Relaxed structures: Pmc21 AlGaN2(010) [wurtzite (10-10)] on P63/mmc MoTe2(0001)

2 cells of AlGaN2(010) on 3 of MoTe2(0001), with [101] along [1-100]; the film is strained by +4.5% and −2.2% in the plane and −0.2% along its normal. The learned potential PET-MAD placed the film on the substrate, for up to three pairs of terminations. DFT then relaxed up to 6 Å on each side of the interface, with the rest of the substrate held and the rest of the film rigid, and the same atoms of each slab alone.

The strained slab of Pmc21 AlGaN2(010) [wurtzite (10-10)] alone (16 Al, 16 Ga and 32 N atoms), relaxed in r2SCAN+rVV10:
64
Lattice="0 6.1415 0 -5.3187 -3.0708 0 0 0 33.6" pbc="T T F"
N -3.076 -0.218 6.939
N -0.416 4.388 6.939
Ga -3.975 -1.777 7.14
Ga -1.316 2.83 7.141
Al -1.42 -0.422 7.687
Al -4.08 1.113 7.687
N -0.447 1.264 7.787
N -3.107 2.799 7.787
N -4.426 0.515 9.528
N -1.767 5.121 9.528
Al -0.07 1.917 9.602
Al -2.73 3.452 9.602
N -4.393 -2.499 10.445
N -1.734 2.107 10.445
Ga -2.743 0.359 10.458
Ga -0.084 4.966 10.458
Ga -4.066 -1.932 12.287
N -3.062 -0.191 12.311
Ga -1.406 2.674 12.287
N -0.403 4.415 12.311
Al -1.409 -0.4 13.195
Al -4.068 1.136 13.195
N -0.44 1.273 13.236
N -3.1 2.809 13.236
N -4.429 0.505 14.942
N -1.77 5.111 14.942
Al -0.08 1.902 14.984
Al -2.739 3.438 14.984
N -4.393 -2.495 15.867
Ga -2.736 0.37 15.891
N -1.734 2.111 15.867
Ga -0.077 4.976 15.891
Ga -4.066 -1.932 17.71
N -3.062 -0.191 17.734
Ga -1.406 2.674 17.71
N -0.403 4.415 17.734
Al -1.409 -0.4 18.617
Al -4.068 1.136 18.617
N -0.44 1.273 18.659
N -3.1 2.809 18.659
N -4.429 0.505 20.364
Al -0.08 1.902 20.406
Al -2.739 3.438 20.406
N -1.77 5.111 20.364
N -4.393 -2.495 21.29
Ga -2.736 0.37 21.313
N -1.734 2.111 21.29
Ga -0.077 4.976 21.313
Ga -4.074 -1.946 23.14
Ga -1.415 2.66 23.14
N -3.066 -0.2 23.157
N -0.406 4.406 23.157
Al -1.399 -0.385 23.99
Al -4.058 1.15 23.99
N -0.437 1.282 24.074
N -3.097 2.817 24.074
N -4.431 0.5 25.808
N -1.772 5.107 25.808
Al -0.085 1.889 25.905
Al -2.744 3.424 25.905
Ga -2.637 0.538 26.448
Ga -5.296 2.073 26.448
N -4.398 -2.51 26.66
N -1.738 2.097 26.66
